Relaxed structures: Im-3m Nb(100) on R-3m MgCN2(01-12)

3 cells of Nb(100) on 2 of MgCN2(01-12), with [001] along [2-1-10]; the film is strained by +2.5% and −1.6% in the plane and −0.4% along its normal. The learned potential PET-MAD placed the film on the substrate, for up to three pairs of terminations. DFT then relaxed up to 6 Å on each side of the interface, with the rest of the substrate held and the rest of the film rigid, and the same atoms of each slab alone.

The interface (C14Mg14N28Nb21), relaxed in r2SCAN+rVV10:
77
Lattice="3.2429 0 0 0 10.1284 0 0 0 43.2" pbc="T T F"
N 1.62 2.479 7.477
N 1.62 7.543 7.477
C 1.621 1.314 7.803
C 1.621 6.379 7.803
Mg 3.241 3.781 7.917
Mg 3.241 8.845 7.917
N 1.621 0.133 8.171
N 1.621 5.197 8.171
N 3.242 3.556 10.049
N 3.242 8.62 10.049
Mg 1.62 4.945 10.412
Mg 1.62 10.01 10.412
C 3.242 2.411 10.462
C 3.242 7.475 10.462
N 3.242 1.263 10.875
N 3.242 6.327 10.875
N 1.621 4.582 12.594
N 1.621 9.646 12.594
Mg 0 0.911 13.047
C 1.621 3.443 13.047
Mg 0 5.975 13.047
C 1.621 8.507 13.047
N 1.621 2.304 13.5
N 1.621 7.369 13.5
N 0 0.556 15.203
N 0 5.62 15.203
Mg 1.621 1.949 15.656
C 0 4.481 15.656
Mg 1.621 7.014 15.656
C 0 9.546 15.656
N 0 3.343 16.11
N 0 8.407 16.11
N 1.621 1.594 17.813
N 1.621 6.658 17.813
C 1.621 0.456 18.266
Mg 0 2.988 18.266
C 1.621 5.52 18.266
Mg 0 8.052 18.266
N 1.621 4.381 18.719
N 1.621 9.445 18.719
N 0 2.573 20.414
N 3.242 7.801 20.524
Mg 1.622 4.034 20.798
C 0 6.615 20.836
C 3.242 1.476 20.948
Mg 1.621 9.134 20.983
N 0 5.435 21.131
N 3.242 0.371 21.487
N 1.622 3.822 22.876
Mg 0 5.224 23.283
C 1.621 2.727 23.407
Mg 3.241 0.185 23.704
N 1.622 6.433 23.828
N 1.62 8.896 23.826
N 1.619 1.625 23.942
C 1.621 7.66 24.309
Nb 1.622 6.105 25.939
Nb 1.621 9.008 26.046
Nb 1.618 2.322 26.127
Nb 0.004 4.132 27.527
Nb 0.004 0.762 27.621
Nb 0.006 7.518 27.701
Nb 1.633 2.482 29.281
Nb 1.636 5.8 29.257
Nb 1.635 9.223 29.308
Nb 0.024 0.776 30.93
Nb 0.024 4.152 30.93
Nb 0.024 7.528 30.93
Nb 1.646 2.465 32.585
Nb 1.646 5.841 32.585
Nb 1.646 9.217 32.585
Nb 0.023 0.773 34.241
Nb 0.023 4.149 34.241
Nb 0.023 7.526 34.241
Nb 1.643 2.457 35.699
Nb 1.643 5.833 35.699
Nb 1.643 9.21 35.699

The strained slab of Im-3m Nb(100) alone (Nb21), relaxed in r2SCAN+rVV10:
21
Lattice="3.2429 0 0 0 10.1284 0 0 0 23.04" pbc="T T F"
Nb 1.628 2.415 6.779
Nb 1.637 5.794 6.779
Nb 1.626 9.169 6.777
Nb 0.009 0.732 8.218
Nb 0.013 4.108 8.218
Nb 0.013 7.484 8.218
Nb 1.635 2.423 9.875
Nb 1.639 5.799 9.875
Nb 1.634 9.175 9.874
Nb 0.019 0.739 11.518
Nb 0.019 4.115 11.518
Nb 0.019 7.491 11.518
Nb 1.641 2.428 13.173
Nb 1.641 5.804 13.173
Nb 1.641 9.18 13.173
Nb 0.018 0.736 14.829
Nb 0.018 4.112 14.829
Nb 0.018 7.489 14.829
Nb 1.638 2.42 16.287
Nb 1.638 5.796 16.287
Nb 1.638 9.172 16.287
